Relaxed structures: P21/c GeS2(001) on P42/mnm SnO2(110)

1 cell of GeS2(001) on 5 of SnO2(110), with [100] along [1-10]; the film is strained by +0.1% and −0.6% in the plane and +0.5% along its normal. The learned potential PET-MAD placed the film on the substrate, for up to three pairs of terminations. DFT then relaxed up to 6 Å on each side of the interface, with the rest of the substrate held and the rest of the film rigid, and the same atoms of each slab alone.

The interface (32 Ge, 120 O, 64 S and 60 Sn atoms), relaxed in r2SCAN+rVV10:
276
Lattice="0 6.7203 0 -16.0241 0 0 0 0 56" pbc="T T F"
O -12.82 0 6.893
O -9.616 0 6.893
O -6.411 0 6.893
O -3.206 0 6.893
O -0.001 0 6.893
O -14.422 2.111 8.066
O -11.217 2.111 8.066
O -8.012 2.111 8.066
O -4.807 2.111 8.066
O -1.602 2.111 8.066
O -14.422 4.6 8.064
O -11.218 4.6 8.064
O -8.013 4.6 8.064
O -4.808 4.6 8.064
O -1.603 4.6 8.064
Sn -14.422 6.716 8.059
Sn -11.217 6.716 8.059
Sn -8.012 6.716 8.059
Sn -4.808 6.716 8.059
Sn -1.603 6.716 8.059
Sn -12.82 3.356 8.329
Sn -9.616 3.356 8.329
Sn -6.411 3.356 8.329
Sn -3.206 3.356 8.329
Sn -0.001 3.356 8.329
O -12.818 6.716 9.506
O -9.613 6.716 9.506
O -6.408 6.716 9.506
O -3.203 6.716 9.506
O 0.001 6.716 9.506
O -12.82 3.359 10.322
O -9.615 3.359 10.322
O -6.41 3.359 10.322
O -3.205 3.359 10.322
O -0.001 3.359 10.322
O -14.422 1.313 11.599
O -11.217 1.313 11.599
O -8.012 1.313 11.599
O -4.807 1.313 11.599
O -1.602 1.313 11.599
Sn -14.422 3.358 11.642
Sn -11.217 3.358 11.642
Sn -8.012 3.358 11.642
Sn -4.808 3.358 11.642
Sn -1.603 3.358 11.642
O -14.422 5.403 11.601
O -11.217 5.403 11.601
O -8.012 5.403 11.601
O -4.807 5.403 11.601
O -1.603 5.403 11.601
Sn -12.819 6.718 11.553
Sn -9.615 6.718 11.553
Sn -6.41 6.718 11.553
Sn -3.205 6.718 11.553
Sn 0 6.718 11.553
O -12.819 3.36 12.898
O -9.614 3.36 12.898
O -6.41 3.36 12.898
O -3.205 3.36 12.898
O 0 3.36 12.898
O -12.819 0 13.646
O -9.614 0 13.646
O -6.41 0 13.646
O -3.205 0 13.646
O 0 0 13.646
Sn -14.422 0 14.952
Sn -11.217 0 14.952
Sn -8.012 0 14.952
Sn -4.807 0 14.952
Sn -1.602 0 14.952
O -14.422 2.054 14.952
O -11.217 2.054 14.952
O -8.012 2.054 14.952
O -4.807 2.054 14.952
O -1.602 2.054 14.952
Sn -12.819 3.36 14.952
Sn -9.614 3.36 14.952
Sn -6.41 3.36 14.952
Sn -3.205 3.36 14.952
Sn 0 3.36 14.952
O -14.422 4.666 14.952
O -11.217 4.666 14.952
O -8.012 4.666 14.952
O -4.807 4.666 14.952
O -1.602 4.666 14.952
O -12.819 0 16.259
O -9.614 0 16.259
O -6.41 0 16.259
O -3.205 0 16.259
O 0 0 16.259
O -12.819 3.36 17.007
O -9.614 3.36 17.007
O -6.41 3.36 17.007
O -3.205 3.36 17.007
O 0 3.36 17.007
Sn -12.819 0 18.313
Sn -9.614 0 18.313
Sn -6.41 0 18.313
Sn -3.205 0 18.313
Sn 0 0 18.313
O -14.422 1.306 18.313
O -11.217 1.306 18.313
O -8.012 1.306 18.313
O -4.807 1.306 18.313
O -1.602 1.306 18.313
Sn -14.422 3.36 18.313
Sn -11.217 3.36 18.313
Sn -8.012 3.36 18.313
Sn -4.807 3.36 18.313
Sn -1.602 3.36 18.313
O -14.422 5.414 18.313
O -11.217 5.414 18.313
O -8.012 5.414 18.313
O -4.807 5.414 18.313
O -1.602 5.414 18.313
O -12.819 3.36 19.619
O -9.614 3.36 19.619
O -6.41 3.36 19.619
O -3.205 3.36 19.619
O 0 3.36 19.619
O -12.819 0 20.367
O -9.614 0 20.367
O -6.41 0 20.367
O -3.205 0 20.367
O 0 0 20.367
O -4.815 4.674 21.649
Sn -14.414 6.716 21.637
Sn -11.218 6.717 21.649
Sn -8.018 6.717 21.635
Sn -4.811 6.716 21.619
Sn -1.6 6.718 21.62
O -14.418 2.041 21.672
O -11.216 2.041 21.677
O -8.013 2.04 21.675
O -4.811 2.04 21.666
O -1.601 2.042 21.668
Sn -16.02 3.36 21.696
Sn -12.817 3.359 21.717
Sn -9.615 3.359 21.718
Sn -6.412 3.358 21.705
Sn -3.207 3.361 21.685
O -14.417 4.673 21.657
O -11.216 4.674 21.666
O -8.013 4.674 21.663
O -1.6 4.674 21.651
O -3.212 6.697 22.936
O -0.001 6.704 22.939
O -12.816 6.706 22.982
O -9.611 6.706 22.98
O -6.409 6.708 22.953
O -16.011 3.381 23.732
O -6.412 3.371 23.749
O -3.212 3.385 23.707
O -12.812 3.373 23.762
O -9.61 3.375 23.761
Sn -0.003 0.002 24.926
Sn -6.409 6.715 24.942
Sn -3.205 6.703 24.917
Sn -12.83 0.001 24.999
Sn -9.616 -0.001 24.989
O -1.611 1.244 25.069
O -14.434 1.255 25.127
Sn -4.797 3.349 25.148
Sn -1.585 3.348 25.107
O -8.004 1.247 25.177
O -4.801 1.237 25.158
O -11.22 1.256 25.175
Sn -14.41 3.357 25.195
Sn -11.217 3.361 25.213
Sn -8.008 3.355 25.201
O -14.445 5.461 25.162
O -11.219 5.475 25.245
O -8 5.467 25.221
O -4.806 5.461 25.204
O -1.6 5.464 25.174
O -3.17 3.311 26.28
O -0.013 3.276 26.336
O -6.377 3.309 26.358
O -12.824 3.364 26.387
O -9.607 3.35 26.375
S -13.543 6.536 28.147
S -1.257 1.34 28.323
S -1.14 4.855 28.347
S -9.969 0.636 28.391
S -4.255 3.505 28.729
S -7.757 4.146 28.719
S -11.294 4.029 29.344
Ge -11.667 6.198 29.31
S -6.531 0.793 29.466
Ge -0.7 3.087 29.592
Ge -6.144 2.995 29.736
Ge -1.411 6.457 29.848
S -14.54 3.053 30.025
Ge -14.171 0.874 30.085
Ge -8.618 0.702 30.198
Ge -9.285 4.096 30.291
Ge -3.673 4.159 30.767
S -3.339 6.369 30.953
S -12.297 0.459 31.214
S -15.722 6.502 31.251
S -1.827 3.111 31.519
S -9.031 2.36 31.637
S -9.085 5.828 31.675
S -5.55 3.604 31.823
S -14.382 1.486 33.995
S -14.4 4.805 33.967
S -1.855 0.157 34.071
S -5.424 0.771 34.271
S -11.106 3.455 34.257
S -7.569 4.16 34.426
S -4.062 4.218 35.162
Ge -3.704 6.418 35.214
S -8.856 0.849 35.317
Ge -9.24 3.044 35.398
Ge -14.782 3.166 35.407
Ge -14.111 6.502 35.376
Ge -6.759 0.826 36.04
Ge -1.223 0.949 36.063
S -0.851 3.144 36.141
Ge -6.093 4.201 36.07
Ge -11.73 4.291 36.237
S -12.085 6.491 36.289
S -15.583 6.531 37.025
S -3.078 0.499 37.208
S -13.449 3.214 37.179
S -9.878 3.851 37.382
S -6.376 2.504 37.458
S -6.377 5.904 37.474
S -0.961 1.564 39.749
S -0.964 4.884 39.735
S -13.488 0.22 39.834
S -9.917 0.856 40.03
S -4.253 3.564 40.001
S -7.772 4.249 40.185
S -11.272 4.301 40.924
Ge -11.634 6.497 40.977
S -6.481 0.915 41.069
Ge -6.107 3.111 41.146
Ge -1.248 6.591 41.136
Ge -0.582 3.241 41.17
Ge -8.579 0.906 41.797
Ge -14.125 1.025 41.819
Ge -9.244 4.286 41.833
S -14.51 3.223 41.901
Ge -3.63 4.365 41.995
S -3.276 6.564 42.05
S -15.798 6.627 42.784
S -1.916 3.284 42.94
S -12.258 0.61 42.958
S -5.474 3.901 43.142
S -8.969 2.583 43.214
S -8.963 5.987 43.238
S -14.47 1.641 45.527
S -14.495 4.981 45.512
S -1.913 0.287 45.623
S -5.493 0.92 45.831
S -11.15 3.626 45.759
S -7.614 4.302 45.958
S -4.135 4.368 46.728
Ge -3.768 6.564 46.76
S -8.914 0.996 46.851
Ge -9.299 3.189 46.906
Ge -14.855 3.324 46.929
Ge -14.184 6.671 46.921
Ge -6.828 0.976 47.604
Ge -1.281 1.1 47.612
Ge -6.169 4.341 47.626
S -0.919 3.295 47.663
Ge -11.783 4.462 47.735
S -12.136 6.659 47.769
S -15.636 6.707 48.597
S -3.147 0.678 48.742
S -13.491 3.371 48.676
S -9.93 4.019 48.883
S -6.431 2.648 49.02
S -6.495 6.033 49.031

The strained slab of P21/c GeS2(001) alone (32 Ge and 64 S atoms), relaxed in r2SCAN+rVV10:
96
Lattice="0 6.7203 0 -16.0241 0 0 0 0 34.56" pbc="T T F"
S -0.95 1.398 6.857
S -0.899 4.738 6.852
S -13.482 0.028 7.013
S -4.248 3.377 7.131
S -9.925 0.673 7.213
S -7.791 4.049 7.279
S -11.281 4.108 8.133
S -6.466 0.752 8.213
Ge -11.632 6.306 8.165
Ge -6.112 2.951 8.264
Ge -0.563 3.072 8.274
Ge -1.219 6.432 8.256
Ge -8.552 0.719 8.953
Ge -14.116 0.863 8.99
S -14.503 3.054 9.044
Ge -9.228 4.095 8.967
Ge -3.623 4.209 9.111
S -3.257 6.405 9.145
S -15.805 6.471 9.932
S -1.901 3.128 10.043
S -12.263 0.435 10.138
S -5.48 3.775 10.248
S -8.931 2.402 10.359
S -8.905 5.785 10.375
S -14.448 4.784 12.644
S -1.903 0.136 12.748
S -14.43 1.465 12.672
S -5.472 0.75 12.948
S -11.155 3.434 12.934
S -7.618 4.139 13.103
S -4.111 4.197 13.839
Ge -3.752 6.396 13.891
S -8.904 0.827 13.994
Ge -9.289 3.023 14.075
Ge -14.83 3.144 14.084
Ge -14.159 6.48 14.053
Ge -6.807 0.804 14.717
Ge -1.272 0.927 14.74
Ge -6.141 4.179 14.747
S -0.9 3.123 14.818
Ge -11.779 4.27 14.914
S -12.133 6.47 14.966
S -15.632 6.509 15.702
S -3.126 0.478 15.885
S -13.497 3.192 15.856
S -6.424 2.483 16.135
S -9.927 3.83 16.059
S -6.425 5.883 16.151
S -1.01 1.543 18.426
S -1.012 4.863 18.412
S -13.536 0.199 18.51
S -9.966 0.835 18.707
S -4.301 3.543 18.677
S -7.821 4.227 18.862
S -11.32 4.279 19.601
S -6.529 0.894 19.746
Ge -11.682 6.476 19.653
Ge -6.155 3.089 19.823
Ge -0.63 3.22 19.847
Ge -1.296 6.569 19.813
Ge -8.627 0.884 20.473
Ge -14.173 1.004 20.495
Ge -9.293 4.265 20.51
S -14.559 3.201 20.578
Ge -3.678 4.344 20.672
S -3.324 6.543 20.727
S -15.846 6.605 21.461
S -12.306 0.589 21.635
S -1.964 3.263 21.617
S -5.522 3.879 21.819
S -9.017 2.562 21.89
S -9.011 5.966 21.915
S -14.518 1.619 24.203
S -14.543 4.959 24.189
S -1.962 0.265 24.3
S -11.198 3.604 24.436
S -5.542 0.899 24.508
S -7.662 4.281 24.634
S -4.183 4.347 25.404
Ge -3.816 6.543 25.436
S -8.963 0.974 25.527
Ge -9.347 3.168 25.582
Ge -14.903 3.302 25.606
Ge -14.233 6.65 25.597
Ge -6.876 0.955 26.281
Ge -1.329 1.078 26.289
S -0.967 3.273 26.34
Ge -6.217 4.32 26.303
Ge -11.831 4.441 26.412
S -12.185 6.638 26.445
S -15.684 6.686 27.274
S -3.195 0.657 27.418
S -13.54 3.35 27.353
S -9.979 3.998 27.56
S -6.479 2.626 27.697
S -6.543 6.011 27.708
